Relaxed structures: Al0.875Ga0.125P0.0625Sb0.9375/In0.25Al0.75As0.375Sb0.625 on InAs(001)

Each layer is strained to the substrate's lattice, and an alloy is one quasirandom cell.

Bulk Al0.875Ga0.125P0.0625Sb0.9375, strained in its (001) plane (14 Al, 2 Ga, 1 P and 15 Sb atoms), relaxed in r2SCAN+rVV10:
32
Lattice="8.6069 0 0 0 8.6069 0 0 0 12.2769" pbc="T T T"
Al 0.008 4.3 0.772
Al 4.296 4.3 0.772
Al 0.152 0.003 0.9
Al 4.15 0.003 0.901
P 2.153 0 2.304
Sb 6.452 0.008 2.299
Sb 2.153 4.304 2.317
Sb 6.455 4.295 2.31
Al 2.154 1.999 3.707
Al 2.156 6.609 3.71
Ga 6.453 2.145 3.84
Al 6.455 6.461 3.841
Sb 0.026 2.127 5.317
Sb 4.281 2.132 5.327
Sb 0.035 6.481 5.325
Sb 4.274 6.475 5.335
Al 4.307 0.002 6.902
Al 8.604 0.002 6.897
Al 0.019 4.302 6.857
Ga 4.282 4.301 6.861
Sb 2.151 0.002 8.438
Sb 6.456 0 8.444
Sb 2.156 4.303 8.427
Sb 6.447 4.303 8.43
Al 6.452 2.132 10.012
Al 2.154 2.154 9.977
Al 2.154 6.454 9.978
Al 6.452 6.474 10.013
Sb 0.024 2.121 11.551
Sb 4.279 2.119 11.554
Sb 0.021 6.485 11.555
Sb 4.281 6.488 11.559

A superlattice of the two layers (40 Al, 11 As, 3 Ga, 5 In, 2 P and 35 Sb atoms), relaxed in r2SCAN:
96
Lattice="8.6069 0 0 0 8.6069 0 0 0 36.5587" pbc="T T T"
Al 8.601 4.32 0.584
Al 4.302 4.434 0.628
Al 4.156 8.514 0.841
Al 0.123 8.589 0.791
Sb 2.136 4.317 2.159
Sb 6.464 4.34 2.182
P 2.129 8.586 2.204
Sb 6.455 8.579 2.24
Al 2.152 2.006 3.587
Al 2.129 6.595 3.622
Ga 6.446 2.163 3.719
Al 6.473 6.449 3.798
Sb 0.023 2.136 5.224
Sb 4.275 2.139 5.235
Sb 0.043 6.473 5.291
Sb 4.261 6.467 5.259
Al 4.302 0.004 6.834
Al 8.606 0.017 6.843
Al 0.02 4.289 6.815
Ga 4.274 4.298 6.805
Sb 2.154 0.006 8.403
Sb 6.451 0.002 8.403
Sb 2.156 4.298 8.395
Sb 6.442 4.3 8.391
Al 6.449 2.134 9.992
Al 2.158 2.157 9.961
Al 2.156 6.45 9.961
Al 6.45 6.471 9.99
Sb 0.025 2.131 11.544
Sb 4.279 2.129 11.554
Sb 0.021 6.472 11.553
Sb 4.283 6.475 11.564
Al 0.009 4.294 13.086
Al 4.298 4.293 13.092
Al 0.156 0.005 13.167
Al 4.151 0.008 13.178
P 2.151 0.002 14.584
Sb 6.46 0.018 14.574
Sb 2.151 4.296 14.659
Sb 6.459 4.276 14.655
Al 2.148 1.961 16.045
Al 2.155 6.64 16.027
Al 6.454 6.491 16.136
Ga 6.467 2.103 16.197
Sb 0.022 6.536 17.641
Sb 4.285 6.533 17.648
Sb 0.039 2.069 17.71
Sb 4.272 2.065 17.682
Al 0.023 4.333 19.121
Al 4.288 4.312 19.104
Al 4.318 8.583 19.359
Al 8.6 8.565 19.372
Sb 6.449 4.308 20.668
Sb 2.165 4.405 20.67
As 2.165 8.492 20.688
As 6.45 8.589 20.747
In 2.121 2.062 22.19
Al 6.502 2.054 22.157
Al 6.438 6.542 22.192
Al 2.178 6.555 22.241
As 8.59 6.488 23.475
As 8.5 2.126 23.587
As 4.334 6.492 23.646
Sb 4.404 2.138 23.822
In 8.561 4.339 25.055
In 8.56 8.577 25.101
Al 4.337 4.483 25.176
Al 4.337 8.446 25.206
Sb 2.192 4.437 26.748
Sb 2.195 8.476 26.754
Sb 6.404 4.354 26.86
Sb 6.399 8.556 26.861
In 2.187 2.146 28.349
Al 6.429 2.137 28.366
Al 2.051 6.467 28.474
Al 6.558 6.469 28.474
As 8.593 6.492 29.911
Sb 8.529 2.124 29.993
Sb 4.322 6.477 29.952
Sb 4.392 2.11 30.068
Al 8.563 4.45 31.34
Al 4.359 4.331 31.503
Al 8.59 8.466 31.484
Al 4.335 8.551 31.632
Sb 2.107 4.431 32.879
As 2.114 8.461 32.851
As 6.511 8.544 32.97
Sb 6.517 4.344 33.061
In 2.028 2.048 34.328
Al 6.596 1.991 34.412
Al 2.133 6.569 34.464
Al 6.478 6.601 34.543
As 4.27 6.551 35.843
Sb 4.36 2.094 35.875
As 8.546 2.078 35.947
As 0.033 6.532 35.879
